Relaxed structures from a DFT study of a Se vacancy near the interface of amorphous HfO2 on monolayer WSe2

They can include metastable forms and reference structures, such as a clean host or a free molecule. Learned potentials proposed many of the starting structures, and made any amorphous part.

A periodic cell (H8Hf50O104Se31W16), relaxed in r2SCAN+rVV10:
209
Lattice="13.1978 0 0 0 11.4296 0 0 0 20.1295" pbc="T T T"
Se 8.662 0.669 1.517
Se 6.959 3.534 1.493
Se 10.339 3.529 1.514
Se 8.644 6.418 1.499
Se 6.981 9.266 1.549
Se 2.013 0.69 1.611
Se 5.29 0.701 1.573
Se 11.978 0.68 1.566
Se 0.435 3.615 1.597
Se 3.593 3.587 1.615
Se 5.166 6.399 1.558
Se 12.066 6.387 1.585
Se 0.44 9.173 1.601
Se 3.589 9.224 1.627
Se 10.34 9.25 1.556
W 6.961 5.448 3.14
W 5.324 2.625 3.215
W 8.65 2.595 3.155
W 11.946 2.597 3.228
W 10.309 5.438 3.171
W 5.293 8.309 3.202
W 8.65 8.312 3.185
W 11.968 8.274 3.248
W 6.994 11.181 3.195
W 10.306 11.164 3.213
W 2.008 2.599 3.286
W 0.473 5.493 3.305
W 3.524 5.497 3.277
W 2.019 8.191 3.318
W 0.393 11.138 3.266
W 3.662 11.165 3.267
Se 7.021 3.569 4.809
Se 10.267 3.552 4.849
Se 5.303 6.378 4.815
Se 8.623 6.384 4.805
Se 6.985 9.259 4.847
Se 2.024 0.674 4.945
Se 5.365 0.721 4.894
Se 8.645 0.709 4.853
Se 11.929 0.69 4.904
Se 0.351 3.573 4.936
Se 3.672 3.575 4.908
Se 11.925 6.363 4.909
Se 0.399 9.229 4.944
Se 3.671 9.239 4.925
Se 10.284 9.252 4.881
Se 2 6.395 5.047
H 5.792 6.701 7.059
O 5.474 3.443 7.268
H 2.789 5.651 7.296
H 8.504 7.027 7.326
H 0.383 0.368 7.541
O 3.54 6.086 7.723
O 0.148 10.869 7.711
O 0.962 2.1 7.772
O 11.001 2.513 7.83
O 6.127 6.334 7.891
O 8.417 7.718 7.998
Hf 5.979 1.734 8.103
O 2.842 9.391 8.198
O 4.039 0.973 8.278
O 7.986 1.359 8.46
O 13.127 5.058 8.493
Hf 12.71 3.183 8.63
O 1.063 7.684 8.559
Hf 5.014 4.716 8.732
O 11.956 8.651 8.921
O 6.044 11.143 8.945
O 10.702 6.399 9.039
Hf 2.411 1.902 9.089
O 3.188 3.805 9.142
Hf 3.01 7.532 9.142
Hf 0.67 9.666 9.12
Hf 10.027 8.265 9.316
Hf 4.089 10.491 9.29
Hf 9.946 2.021 9.358
O 5.02 8.53 9.353
Hf 6.848 7.483 9.485
O 8.793 3.748 9.61
Hf 12.755 6.704 9.573
O 5.826 2.905 9.713
O 9.887 11.212 9.722
O 2.11 11.408 9.801
O 8.124 9.197 9.854
Hf 7.825 11.227 9.886
O 0.859 2.93 10.243
O 6.51 5.484 10.179
O 4.091 6.037 10.234
O 11.767 1.342 10.285
O 11.324 3.652 10.334
Hf 9.94 5.189 10.608
O 1.654 6.254 10.618
O 2.269 9.049 10.631
O 8.807 7.03 10.731
O 13.071 10.585 10.937
Hf 7.322 3.325 11.027
Hf 2.38 4.372 11.011
O 8.395 1.45 11.097
O 3.193 2.114 11.126
O 13.134 8.032 11.209
O 10.502 8.98 11.226
O 11.588 6.075 11.41
O 4.288 10.773 11.359
Hf 11.176 11.109 11.356
O 6.402 7.842 11.587
O 7.072 10.498 11.691
Hf 12.651 2.656 11.821
Hf 1.716 11.009 11.839
Hf 5.245 6.066 11.908
O 8.876 4.339 12.128
Hf 1.73 7.749 12.148
Hf 8.456 8.744 12.078
O 6.298 1.91 12.301
Hf 4.395 1.296 12.437
O 0.891 4.248 12.395
O 3.773 4.678 12.405
O 6.356 4.446 12.518
O 3.831 7.808 12.456
Hf 5.282 9.37 12.605
O 0.772 1.253 12.667
Hf 11.705 7.661 12.673
O 11.268 1.244 12.75
O 9.377 10.666 12.885
Hf 7.647 0.52 13.133
O 1.376 9.51 13.177
O 2.959 0.171 13.371
O 11.799 3.713 13.359
O 9.745 8.048 13.514
O 0.449 7.111 13.627
O 5.611 11.297 13.626
O 7.148 8.934 13.712
O 11.914 9.534 13.679
O 8.565 2.249 13.805
Hf 7.856 4.223 13.941
O 3.698 2.48 14.004
O 7.986 6.224 14.106
O 5.23 6.305 14.072
Hf 0.051 5.056 14.153
O 11.452 6.198 14.167
Hf 10.542 2.404 14.262
Hf 1.882 1.536 14.479
Hf 4.272 4.366 14.451
O 2.667 5.606 14.605
O 4.793 9.002 14.631
Hf 10.233 10.036 14.798
O 0.702 3.136 14.853
O 6.237 3.878 15.079
O 9.614 4.26 15.149
Hf 6.64 7.533 15.096
Hf 0.344 9.406 15.069
O 7.712 11.344 15.118
Hf 9.76 6.491 15.171
O 10.236 0.653 15.304
Hf 3.491 7.297 15.28
O 1.223 11.245 15.455
Hf 5.632 10.733 15.565
O 2.058 8.603 15.807
O 10.174 8.346 15.95
O 11.939 10.304 16.045
O 11.513 2.599 16.112
O 13.157 5.192 16.178
O 5.192 7.103 16.42
O 2.293 2.083 16.494
O 4.224 3.994 16.548
O 7.953 6.842 16.451
O 6.073 1.137 16.641
O 6.679 9.341 16.594
O 4.016 11.071 16.816
Hf 8.315 0.776 16.941
O 8.135 2.86 16.876
Hf 0.246 3.219 16.913
O 12.891 8.01 16.868
Hf 11.407 0.576 17.149
Hf 6.201 3.394 17.077
O 10.213 5.837 17.108
O 2.948 6.588 17.098
O 9.621 10.599 17.161
Hf 10.102 3.728 17.271
Hf 1.953 0.148 17.422
O 0.091 1.187 17.613
Hf 10.821 8.9 17.807
Hf 12.394 6.121 17.942
Hf 1.689 8.011 17.87
O 9.971 1.682 18.001
Hf 3.215 3.124 18.103
O 6.454 5.136 18.055
O 11.905 4.095 18.188
Hf 4.74 6.479 18.245
Hf 8.176 6.431 18.335
O 1.393 9.96 18.343
Hf 5.089 0.504 18.425
O 1.419 3.771 18.389
O 7.318 0.052 18.539
Hf 7.091 9.427 18.55
O 8.878 8.372 18.605
O 5.234 2.581 18.667
O 11.741 10.546 18.719
O 3.123 1.131 18.799
O 9.004 4.565 18.931
O 0.823 6.616 18.928
O 6.467 7.495 18.917
O 3.621 8.098 18.931
H 12.684 10.428 18.941
O 11.277 7.402 18.961
O 3.622 4.981 19.158
H 4.129 8.93 19.153
O 5.268 10.091 19.164
H 2.705 5.301 19.283
H 8.463 3.975 19.474

A periodic cell (H8Hf50O104Se31W16, charge +1, net moment 1 μB), relaxed in r2SCAN+rVV10:
209
Lattice="13.1978 0 0 0 11.4296 0 0 0 20.1295" pbc="T T T"
Se 8.657 0.663 1.514
Se 6.958 3.527 1.496
Se 10.34 3.526 1.516
Se 8.63 6.421 1.498
Se 2.024 0.679 1.603
Se 5.295 0.694 1.582
Se 11.981 0.655 1.555
Se 0.439 3.607 1.597
Se 3.602 3.586 1.613
Se 5.173 6.389 1.572
Se 12.062 6.38 1.583
Se 0.449 9.164 1.6
Se 3.594 9.208 1.629
Se 10.337 9.246 1.555
Se 6.978 9.256 1.555
W 6.969 5.432 3.149
W 5.325 2.626 3.22
W 8.657 2.591 3.154
W 11.948 2.555 3.217
W 10.282 5.448 3.163
W 5.294 8.302 3.211
W 8.655 8.305 3.191
W 11.971 8.268 3.243
W 7 11.17 3.2
W 10.3 11.166 3.21
W 2.017 2.588 3.281
W 0.521 5.512 3.275
W 3.527 5.484 3.289
W 2.02 8.178 3.325
W 0.404 11.136 3.263
W 3.663 11.15 3.268
Se 10.279 3.549 4.839
Se 7.024 3.557 4.82
Se 5.309 6.366 4.824
Se 8.621 6.381 4.819
Se 2.03 0.669 4.947
Se 5.365 0.712 4.891
Se 8.647 0.706 4.858
Se 11.933 0.676 4.908
Se 0.359 3.573 4.909
Se 3.676 3.565 4.918
Se 11.939 6.354 4.886
Se 0.403 9.225 4.944
Se 3.672 9.231 4.933
Se 10.291 9.25 4.879
Se 6.988 9.252 4.857
Se 2.01 6.39 5.066
H 5.745 6.745 7.078
O 5.481 3.449 7.261
H 2.732 5.578 7.431
H 8.512 6.987 7.362
H 0.387 0.372 7.548
O 3.514 6.073 7.715
O 0.154 10.865 7.685
O 0.957 2.111 7.761
O 11.002 2.515 7.823
O 6.102 6.355 7.887
O 8.417 7.707 7.999
Hf 5.975 1.744 8.121
O 2.85 9.392 8.181
O 4.034 0.981 8.268
O 7.983 1.364 8.456
O 13.13 5.067 8.473
Hf 12.707 3.194 8.632
O 1.061 7.692 8.553
Hf 5.012 4.726 8.732
O 11.954 8.657 8.914
O 6.041 11.152 8.945
O 10.702 6.403 9.036
Hf 2.406 1.908 9.084
O 3.185 3.811 9.134
Hf 3.01 7.542 9.143
Hf 0.664 9.671 9.116
Hf 10.026 8.27 9.321
Hf 4.085 10.497 9.285
Hf 9.947 2.025 9.358
O 5.015 8.535 9.353
Hf 6.845 7.491 9.49
O 8.795 3.754 9.607
Hf 12.755 6.709 9.569
O 5.819 2.919 9.718
O 9.888 11.216 9.721
O 8.123 9.201 9.847
O 2.104 11.411 9.787
Hf 7.826 11.23 9.884
O 0.857 2.938 10.24
O 6.51 5.493 10.169
O 4.086 6.035 10.233
O 11.761 1.35 10.291
O 11.328 3.662 10.327
Hf 9.94 5.196 10.608
O 1.65 6.259 10.612
O 2.27 9.052 10.618
O 8.809 7.035 10.734
O 13.073 10.594 10.93
Hf 7.327 3.33 11.027
Hf 2.379 4.378 11.012
O 8.398 1.456 11.093
O 3.188 2.111 11.118
O 13.133 8.04 11.203
O 10.501 8.984 11.227
O 11.59 6.082 11.407
O 4.279 10.78 11.354
Hf 11.177 11.113 11.36
O 6.4 7.846 11.585
O 7.073 10.502 11.688
Hf 12.65 2.664 11.825
Hf 1.721 11.027 11.83
Hf 5.243 6.068 11.905
O 8.881 4.338 12.127
Hf 1.726 7.758 12.141
Hf 8.456 8.749 12.08
O 6.301 1.916 12.298
Hf 4.397 1.305 12.435
O 0.892 4.257 12.396
O 3.774 4.678 12.405
O 3.827 7.811 12.447
O 6.363 4.456 12.513
Hf 5.276 9.375 12.598
O 0.775 1.264 12.666
Hf 11.704 7.666 12.671
O 11.272 1.246 12.758
O 9.377 10.67 12.886
Hf 7.649 0.525 13.13
O 1.379 9.524 13.167
O 2.961 0.18 13.369
O 11.803 3.717 13.368
O 9.745 8.055 13.518
O 0.45 7.126 13.627
O 5.61 11.303 13.618
O 7.142 8.938 13.709
O 11.912 9.545 13.666
O 8.567 2.251 13.808
Hf 7.857 4.226 13.939
O 3.7 2.487 14.004
O 7.989 6.228 14.1
O 5.224 6.307 14.067
Hf 0.057 5.064 14.16
O 11.456 6.204 14.168
Hf 10.544 2.405 14.266
Hf 1.885 1.544 14.477
Hf 4.269 4.372 14.452
O 2.659 5.612 14.605
O 4.784 9.006 14.623
Hf 10.236 10.037 14.797
O 0.708 3.146 14.862
Hf 0.35 9.423 15.048
O 6.237 3.881 15.076
Hf 6.635 7.532 15.083
O 7.711 11.34 15.116
O 9.615 4.264 15.156
Hf 9.762 6.494 15.17
O 10.224 0.657 15.318
Hf 3.481 7.304 15.278
O 1.23 11.25 15.452
Hf 5.632 10.734 15.553
O 2.038 8.6 15.814
O 10.176 8.349 15.952
O 11.946 10.31 16.035
O 11.516 2.599 16.119
O 13.153 5.197 16.191
O 7.949 6.848 16.441
O 5.186 7.104 16.411
O 2.299 2.082 16.497
O 6.075 1.139 16.635
O 4.224 4.002 16.552
O 6.673 9.337 16.584
O 4.02 11.066 16.816
Hf 8.325 0.772 16.934
O 8.139 2.858 16.884
Hf 0.246 3.222 16.92
O 12.866 8.01 16.906
Hf 6.201 3.386 17.068
O 10.201 5.844 17.122
O 2.941 6.592 17.1
Hf 11.41 0.572 17.154
O 9.631 10.593 17.177
Hf 10.103 3.725 17.274
Hf 1.955 0.147 17.421
O 0.096 1.185 17.617
Hf 10.833 8.889 17.809
Hf 1.68 8.01 17.877
O 9.976 1.682 18.01
Hf 12.389 6.122 17.959
Hf 3.217 3.119 18.101
O 6.458 5.13 18.051
O 11.901 4.095 18.201
Hf 4.74 6.472 18.231
Hf 8.179 6.424 18.316
Hf 5.092 0.498 18.414
O 1.42 3.758 18.405
O 1.395 9.96 18.356
O 7.321 0.044 18.531
Hf 7.093 9.418 18.528
O 8.876 8.364 18.613
O 5.237 2.574 18.668
O 11.763 10.533 18.72
O 3.126 1.124 18.803
O 9 4.56 18.946
O 0.823 6.612 18.947
O 6.463 7.489 18.917
O 3.621 8.088 18.943
H 12.716 10.407 18.9
O 11.271 7.397 18.996
O 3.623 4.98 19.165
H 4.132 8.92 19.152
O 5.278 10.092 19.181
H 2.703 5.301 19.271
H 8.416 3.961 19.43

A periodic cell (H8Hf50O104Se31W16, charge -2), relaxed in r2SCAN+rVV10:
209
Lattice="13.1978 0 0 0 11.4296 0 0 0 20.1295" pbc="T T T"
Se 8.655 0.673 1.503
Se 6.932 3.548 1.475
Se 10.332 3.532 1.506
Se 8.621 6.43 1.457
Se 6.971 9.279 1.527
Se 1.99 0.657 1.637
Se 5.271 0.697 1.566
Se 11.972 0.668 1.578
Se 3.537 3.522 1.563
Se 0.436 3.558 1.568
Se 5.069 6.402 1.586
Se 12.095 6.362 1.601
Se 0.472 9.165 1.643
Se 3.567 9.24 1.634
Se 10.345 9.251 1.55
W 8.632 2.599 3.133
W 6.938 5.47 3.112
W 5.295 2.624 3.194
W 11.932 2.588 3.224
W 3.351 5.384 3.232
W 10.279 5.448 3.15
W 8.637 8.318 3.159
W 11.962 8.284 3.246
W 5.287 8.379 3.203
W 6.992 11.185 3.183
W 10.286 11.164 3.208
W 1.99 2.556 3.299
W 0.538 5.388 3.291
W 0.37 11.13 3.297
W 3.658 11.166 3.289
W 2.073 8.278 3.409
Se 8.629 0.724 4.841
Se 6.997 3.591 4.77
Se 10.241 3.567 4.822
Se 5.238 6.378 4.752
Se 8.595 6.396 4.783
Se 6.993 9.267 4.843
Se 5.373 0.743 4.892
Se 11.896 0.692 4.91
Se 0.321 3.54 4.948
Se 3.658 3.554 4.904
Se 11.917 6.349 4.87
Se 10.268 9.243 4.868
Se 2.011 0.66 4.972
Se 0.354 9.238 4.971
Se 3.726 9.288 4.977
Se 1.971 6.416 5.06
H 3.044 5.917 6.964
H 5.923 6.633 6.997
O 5.495 3.443 7.27
H 8.518 7.101 7.283
H 0.404 0.361 7.526
O 0.986 2.074 7.779
O 10.987 2.545 7.814
O 3.585 6.112 7.752
O 0.157 10.877 7.75
O 6.201 6.316 7.876
O 8.445 7.744 8.004
Hf 5.997 1.724 8.068
O 2.848 9.383 8.226
O 4.066 0.96 8.293
O 7.999 1.363 8.465
O 13.128 5.027 8.548
Hf 12.723 3.142 8.61
O 1.072 7.673 8.565
Hf 5.04 4.72 8.711
O 11.973 8.65 8.938
O 6.066 11.134 8.95
Hf 2.436 1.893 9.09
O 3.227 3.786 9.144
O 10.721 6.391 9.061
Hf 3.015 7.513 9.143
Hf 0.694 9.659 9.122
Hf 9.954 2.038 9.34
Hf 10.051 8.256 9.324
Hf 4.109 10.482 9.301
O 5.044 8.52 9.37
Hf 6.871 7.485 9.474
O 8.798 3.759 9.621
Hf 12.777 6.691 9.583
O 5.858 2.899 9.702
O 9.897 11.239 9.704
O 2.139 11.402 9.822
O 8.153 9.204 9.877
Hf 7.833 11.235 9.893
O 11.844 1.341 10.175
O 0.894 2.933 10.231
O 6.516 5.502 10.181
O 4.09 6.014 10.24
O 11.318 3.63 10.345
Hf 9.956 5.184 10.629
O 1.665 6.25 10.62
O 8.834 7.031 10.745
O 2.279 9.043 10.652
O 13.087 10.572 10.94
Hf 7.327 3.321 11.028
Hf 2.417 4.373 10.993
O 8.389 1.453 11.104
O 3.22 2.116 11.135
O 13.151 8.019 11.224
O 10.527 8.995 11.237
Hf 11.204 11.139 11.292
O 11.608 6.06 11.43
O 4.31 10.765 11.371
O 6.432 7.843 11.602
O 7.079 10.502 11.703
Hf 12.685 2.663 11.783
Hf 5.262 6.072 11.909
Hf 1.73 10.976 11.856
O 8.893 4.33 12.148
Hf 8.479 8.759 12.085
Hf 1.753 7.739 12.164
O 6.306 1.922 12.336
O 0.921 4.235 12.382
O 3.799 4.671 12.406
Hf 4.402 1.292 12.453
O 6.382 4.461 12.515
O 3.861 7.802 12.463
O 11.241 1.3 12.617
Hf 5.314 9.371 12.617
O 0.768 1.23 12.659
Hf 11.728 7.656 12.684
O 9.38 10.657 12.899
Hf 7.656 0.519 13.157
O 1.402 9.479 13.189
O 11.813 3.718 13.324
O 2.966 0.161 13.38
O 9.767 8.056 13.535
O 0.461 7.088 13.623
O 5.615 11.29 13.64
O 7.191 8.941 13.734
O 8.595 2.24 13.826
O 11.964 9.486 13.75
O 3.69 2.473 14.014
Hf 7.858 4.212 13.956
Hf 0.061 5.042 14.13
O 7.992 6.214 14.141
O 5.25 6.301 14.088
Hf 10.576 2.4 14.218
O 11.456 6.191 14.174
Hf 1.866 1.514 14.484
Hf 4.26 4.362 14.452
O 2.67 5.617 14.583
O 4.842 8.997 14.638
O 0.679 3.104 14.826
Hf 10.267 9.979 14.798
O 7.685 0.01 15.149
O 10.522 0.575 15.111
O 6.223 3.861 15.077
Hf 6.654 7.543 15.121
Hf 0.368 9.326 15.145
O 9.619 4.256 15.152
Hf 9.769 6.477 15.194
Hf 3.528 7.3 15.277
O 1.18 11.244 15.458
Hf 5.613 10.752 15.597
O 2.195 8.679 15.793
O 10.182 8.31 16.001
O 11.486 2.608 16.096
O 13.157 5.146 16.14
O 11.948 10.161 16.195
O 5.209 7.117 16.445
O 2.263 2.087 16.492
O 4.197 3.995 16.549
O 7.953 6.859 16.489
O 6.66 9.388 16.645
O 6.034 1.149 16.7
O 13.12 7.855 16.682
O 3.988 11.096 16.818
O 8.093 2.879 16.886
Hf 0.225 3.204 16.899
Hf 8.23 0.794 17.025
O 9.561 10.654 16.979
Hf 11.398 0.574 17.059
Hf 6.161 3.401 17.088
O 10.209 5.829 17.117
O 2.961 6.561 17.072
Hf 10.087 3.735 17.264
Hf 1.914 0.136 17.419
O 0.054 1.176 17.602
Hf 1.714 7.987 17.849
O 9.94 1.662 17.93
Hf 12.419 6.144 17.868
Hf 10.648 8.984 17.869
Hf 3.172 3.131 18.119
O 6.436 5.141 18.061
O 11.895 4.108 18.151
Hf 4.713 6.463 18.268
O 1.372 9.93 18.284
O 1.377 3.776 18.374
Hf 8.128 6.426 18.381
Hf 5.026 0.528 18.477
O 7.279 0.054 18.613
O 8.816 8.418 18.638
Hf 6.986 9.43 18.641
O 5.19 2.604 18.679
O 3.072 1.137 18.8
O 11.353 7.498 18.85
O 11.492 10.667 18.767
O 8.982 4.566 18.921
O 0.82 6.6 18.896
O 6.431 7.485 18.939
O 3.61 8.074 18.932
O 3.576 4.979 19.152
H 4.083 8.912 19.193
O 5.173 10.096 19.161
H 12.336 10.602 19.235
H 2.672 5.307 19.332
H 8.496 3.991 19.53

A periodic cell (H8Hf50O104Se31W16, charge +1, net moment 1 μB), relaxed in HSE06+D3(BJ):
209
Lattice="13.1978 0 0 0 11.4296 0 0 0 20.1295" pbc="T T T"
Se 8.662 0.668 1.526
Se 6.967 3.534 1.513
Se 10.343 3.53 1.534
Se 8.632 6.428 1.516
Se 2.035 0.685 1.609
Se 5.304 0.701 1.597
Se 11.986 0.654 1.558
Se 0.445 3.605 1.602
Se 3.616 3.593 1.62
Se 5.19 6.396 1.589
Se 12.059 6.389 1.589
Se 0.456 9.175 1.608
Se 3.607 9.217 1.639
Se 6.984 9.262 1.574
Se 10.338 9.251 1.569
W 11.958 2.548 3.209
W 5.333 2.633 3.218
W 8.659 2.594 3.155
W 6.978 5.439 3.155
W 10.284 5.46 3.162
W 5.302 8.308 3.214
W 8.657 8.309 3.194
W 11.978 8.277 3.237
W 7.007 11.178 3.2
W 10.307 11.171 3.207
W 2.029 2.596 3.272
W 0.535 5.521 3.253
W 3.544 5.487 3.283
W 2.03 8.194 3.317
W 0.412 11.143 3.255
W 3.669 11.158 3.264
Se 8.655 0.71 4.844
Se 7.03 3.561 4.812
Se 10.29 3.553 4.818
Se 5.316 6.373 4.815
Se 8.629 6.387 4.812
Se 6.994 9.261 4.845
Se 2.036 0.679 4.924
Se 5.369 0.718 4.872
Se 11.942 0.676 4.89
Se 0.37 3.582 4.878
Se 3.685 3.572 4.9
Se 11.954 6.36 4.859
Se 0.413 9.234 4.924
Se 3.676 9.24 4.918
Se 10.299 9.256 4.862
Se 2.02 6.396 5.034
H 5.765 6.712 7.068
O 5.466 3.447 7.264
H 2.737 5.593 7.407
H 8.505 6.999 7.36
H 0.381 0.362 7.557
O 3.512 6.078 7.708
O 0.159 10.857 7.684
O 0.952 2.114 7.769
O 10.995 2.516 7.827
O 6.106 6.343 7.89
O 8.409 7.712 7.999
Hf 5.964 1.748 8.121
O 2.836 9.395 8.193
O 4.026 0.982 8.278
O 7.97 1.359 8.451
O 13.111 5.067 8.47
Hf 12.698 3.197 8.629
O 1.056 7.688 8.563
Hf 5 4.727 8.736
O 11.945 8.641 8.917
O 6.032 11.16 8.943
O 10.689 6.398 9.033
Hf 2.399 1.911 9.092
O 3.173 3.817 9.146
Hf 3.008 7.543 9.136
Hf 0.658 9.661 9.114
Hf 10.014 8.259 9.326
O 5.008 8.541 9.335
Hf 4.08 10.498 9.288
Hf 9.931 2.026 9.351
Hf 6.832 7.493 9.49
O 8.783 3.746 9.613
Hf 12.746 6.705 9.57
O 5.818 2.926 9.713
O 9.871 11.222 9.721
O 8.116 9.2 9.846
O 2.106 11.413 9.809
Hf 7.815 11.23 9.88
O 0.841 2.931 10.239
O 6.497 5.496 10.179
O 4.093 6.059 10.222
O 11.735 1.35 10.299
O 11.317 3.659 10.323
Hf 9.931 5.191 10.599
O 1.65 6.245 10.621
O 2.259 9.048 10.624
O 8.805 7.041 10.729
O 13.053 10.59 10.922
Hf 7.314 3.325 11.035
Hf 2.365 4.358 11.028
O 8.381 1.452 11.085
O 3.187 2.135 11.121
O 13.128 8.028 11.205
O 10.492 8.989 11.229
O 4.301 10.774 11.349
O 11.571 6.086 11.396
Hf 11.157 11.115 11.355
O 6.391 7.853 11.576
O 7.087 10.499 11.694
Hf 12.635 2.644 11.823
Hf 1.687 11.003 11.838
Hf 5.236 6.074 11.906
O 8.854 4.352 12.115
Hf 1.723 7.741 12.137
Hf 8.458 8.754 12.082
O 6.291 1.904 12.295
Hf 4.387 1.291 12.423
O 0.877 4.224 12.403
O 3.766 4.698 12.402
O 6.341 4.446 12.527
O 3.825 7.814 12.462
Hf 5.28 9.372 12.607
O 0.758 1.247 12.668
Hf 11.706 7.654 12.672
O 11.268 1.232 12.765
O 9.378 10.666 12.898
Hf 7.642 0.524 13.131
O 1.367 9.499 13.177
O 2.943 0.181 13.345
O 11.776 3.7 13.352
O 9.747 8.065 13.528
O 0.451 7.057 13.588
O 5.601 11.297 13.618
O 7.142 8.933 13.701
O 11.929 9.509 13.692
O 8.567 2.256 13.788
Hf 7.862 4.233 13.935
O 3.695 2.482 13.989
Hf 0.017 5.036 14.147
O 7.996 6.227 14.116
O 5.244 6.315 14.067
O 11.439 6.196 14.16
Hf 10.533 2.391 14.272
Hf 4.302 4.362 14.438
Hf 1.882 1.55 14.468
O 2.721 5.595 14.635
O 4.803 9.004 14.634
Hf 10.26 10.022 14.795
O 0.68 3.125 14.863
O 6.259 3.877 15.087
Hf 6.639 7.54 15.088
Hf 0.363 9.43 15.069
O 7.689 11.361 15.117
O 9.608 4.254 15.157
Hf 9.758 6.494 15.18
O 10.216 0.647 15.322
Hf 3.504 7.295 15.284
O 1.248 11.252 15.453
Hf 5.634 10.744 15.56
O 2.045 8.582 15.808
O 10.2 8.344 15.96
O 11.953 10.323 16.032
O 11.5 2.591 16.127
O 13.139 5.186 16.176
O 7.96 6.881 16.445
O 5.202 7.1 16.419
O 2.296 2.083 16.488
O 4.246 3.975 16.541
O 6.669 9.356 16.598
O 6.085 1.137 16.657
O 4.03 11.079 16.826
Hf 8.322 0.766 16.942
O 8.143 2.848 16.899
Hf 0.237 3.221 16.921
O 12.887 8.013 16.899
Hf 6.21 3.388 17.077
O 10.18 5.83 17.123
O 2.965 6.61 17.114
Hf 11.406 0.568 17.157
O 9.635 10.592 17.18
Hf 10.098 3.716 17.288
Hf 1.959 0.162 17.42
O 0.093 1.188 17.609
Hf 10.814 8.894 17.822
Hf 12.396 6.132 17.942
Hf 1.69 8.015 17.876
O 9.975 1.674 18.016
O 6.468 5.139 18.045
Hf 3.224 3.122 18.088
O 11.903 4.103 18.192
Hf 4.749 6.483 18.241
Hf 8.183 6.429 18.313
O 1.397 9.967 18.335
Hf 5.099 0.502 18.424
O 1.429 3.76 18.387
O 7.327 0.037 18.543
Hf 7.082 9.419 18.543
O 8.871 8.371 18.628
O 5.239 2.576 18.669
O 11.775 10.527 18.717
O 3.132 1.136 18.798
O 0.819 6.621 18.934
O 6.472 7.486 18.932
H 12.729 10.396 18.864
O 8.997 4.567 18.961
O 11.266 7.389 18.977
O 3.627 8.092 18.962
O 3.635 4.977 19.162
H 4.135 8.919 19.166
O 5.281 10.099 19.195
H 2.718 5.294 19.258
H 8.418 3.981 19.456
